Relaxed point defects in HfAl3 (Pm-3m)

Each is one defect in a periodic cell, named by the atoms that it adds and removes. Nearby atoms may have rearranged, and its site needn't be the most stable one. Unless it was free, the lattice is the bulk crystal's, which may come from another functional.

One interstitial P atom (Al48Hf16P), relaxed in r2SCAN with the lattice free:
65
Lattice="-8.1211 -8.1211 0 0 -8.1211 -8.2417 16.2422 -16.2421 -16.4834" pbc="T T T"
Al 8.018 -30.45 -22.815
Al 10.158 -28.309 -22.815
Al 10.158 -26.382 -20.664
Al 14.212 -22.328 -20.664
Hf 12.189 -24.359 -20.645
Al 4.092 -26.387 -18.6
Al 8.103 -26.391 -18.6
Al 6.096 -24.384 -18.6
Al 10.158 -24.373 -18.596
Al 8.114 -22.328 -18.596
Al 12.202 -22.328 -18.596
Al 10.158 -20.284 -18.596
Al 14.221 -20.273 -18.6
Al 10.158 -22.328 -16.563
Hf 8.116 -24.371 -16.546
Al 6.111 -22.328 -16.48
Hf 8.116 -20.286 -16.546
Hf 12.201 -20.286 -16.546
Al 10.158 -18.281 -16.48
Al 14.219 -18.268 -16.5
Hf 12.211 -16.26 -16.489
Al -0.001 -22.328 -14.456
Al 4.075 -22.328 -14.456
Al 2.037 -20.291 -14.456
Al 10.158 -16.245 -14.456
Al 6.112 -20.287 -14.436
Al 4.079 -18.254 -14.436
Al 8.117 -18.282 -14.436
Al 6.083 -16.249 -14.436
Hf 0.006 -20.298 -12.403
Hf 4.068 -20.298 -12.403
Al 2.037 -18.274 -12.422
Al 6.098 -18.268 -12.406
Hf 8.128 -16.238 -12.403
Hf 3.954 -16.125 -12.37
Al 6.104 -14.207 -12.422
Al 10.158 -14.207 -12.391
Al 2.037 -14.207 -11.156
Al -4.029 -18.27 -10.358
Al -0.018 -18.266 -10.358
Al -2.022 -16.263 -10.358
Al 6.096 -12.152 -10.358
Al 2.037 -16.52 -10.225
Al -0.276 -14.207 -10.225
Al 4.35 -14.207 -10.225
Al 2.037 -11.894 -10.225
Hf -4.042 -16.25 -8.304
Al 2.037 -14.207 -8.282
Al 6.098 -10.147 -8.258
Al -2.036 -14.207 -8.238
Hf -0.015 -12.155 -8.247
Hf 4.09 -12.155 -8.247
Al 2.037 -10.134 -8.238
Hf 8.106 -8.139 -8.247
Al -3.944 -14.207 -6.331
Al 2.037 -8.227 -6.331
Al -2.038 -12.166 -6.194
Al -4.042 -10.161 -6.194
Al -0.004 -10.132 -6.194
Al -2.009 -8.128 -6.194
P 2.037 -6.086 -5.146
Al -2.023 -10.147 -4.164
Hf 0.12 -8.004 -4.128
Hf 0.12 -4.169 -4.128
Hf 3.955 -4.169 -4.128
